Rb2CdSnTe4 (I-42m)

Rb2CdSnTe4 was built from Cs2CdGeTe4 (I-42m; itself a constructed crystal) by replacing Cs by Rb, then replacing Ge by Sn.

Method
We optimised the atoms and lattice with plane-wave r2SCAN in VASP, keeping the symmetry. For comparison we relaxed it with the hybrid HSE06 (VASP), PBEsol (GPAW) and the machine-learned potential PET-OMAD-S.

Computing times, on virtual CPUs of a shared Intel Xeon server
Method | k-points | One run
r2SCAN (VASP) | 7×7×7 | not given
PBEsol (GPAW) | 7×7×7 | 4.3 min on 2 CPUs
HSE06 (VASP) | 2×2×2 | not given
PET-OMAD-S | n/a | under 1 s on 1 CPU
One run is the wall time to compute the 8-atom cell from scratch, at fixed geometry with those k-points, plus any analysis of its bands, orbitals and charges, which differs between methods. Semilocal runs correct the energies, forces and stresses of HSE06 (VASP) for a coarse k-mesh, and a single run's time leaves them out.

Spin-orbit coupling is left out of the properties listed below, though the crystal holds Te. The HSE06 k-mesh is coarse, which can put its gap about 0.05 eV off.

Structure
The crystal is tetragonal (I-42m). Its primitive cell in fractional coordinates:
a, b, c = 7.351, 7.351, 7.351 Å; α, β, γ = 104.98°, 104.98°, 118.88°
Sn 0.5 0.5 0
Cd 0 0 0
Te 0.9074 0.9074 0.3378
Te 0.4305 0.0926 0
Te 0.5695 0.5695 0.6622
Te 0.0926 0.4305 0
Rb 0 0.5 0.5
Rb 0.5 0 0.5

Cd has 4 Te at 2.90 Å; Sn has 4 Te at 2.78 Å.

Properties
Property | r2SCAN | HSE06 | PBEsol | PET-OMAD-S
Band gap (eV) | 1.17 | 1.68 | 0.72 | n/a
Formation energy (eV/atom) | −0.804 | −0.758 | −0.615 | −0.618
Volume per atom (Å³) | 37.43 | 37.76 | 35.03 | 35.17
Bulk modulus (GPa) | 17 | n/a | 18 | 15
Harmonic-mean electron mass (m_e) | 0.364 | 0.363 | n/a | n/a
Harmonic-mean hole mass (m_e) | 0.76 | 0.74 | n/a | n/a
Shear modulus (GPa) | 10 | n/a | 10 | 10
Debye temperature from elasticity (K) | 141 | n/a | 136 | 136
Highest TO phonon at Γ (cm⁻¹) | n/a | n/a | 189 | 188

In r2SCAN the gap is indirect; the valence edge is mainly Te p; the conduction edge is mainly Te p and Sn s.

Stability
At 0 K, PBEsol finds no imaginary vibration at the zone centre.